Relaxed crystal structures

Mg5Ta3N8 (C2/m), relaxed in r2SCAN:
{"group": "C2/m", "cell": {"a": 10.67, "b": 6.155, "c": 5.353, "beta": 109.42}, "sites": [["Mg", "2a", 0, 0, 0], ["Mg", "4h", 0, 0.2424, 0.5], ["Mg", "4i", 0.2469, 0, 0.4956], ["Ta", "2b", 0, 0.5, 0], ["Ta", "4e", 0.25, 0.25, 0], ["N", "4i", 0.8679, 0, 0.2384], ["N", "4i", 0.3732, 0, 0.2357], ["N", "8j", 0.1254, 0.2586, 0.2347]]}
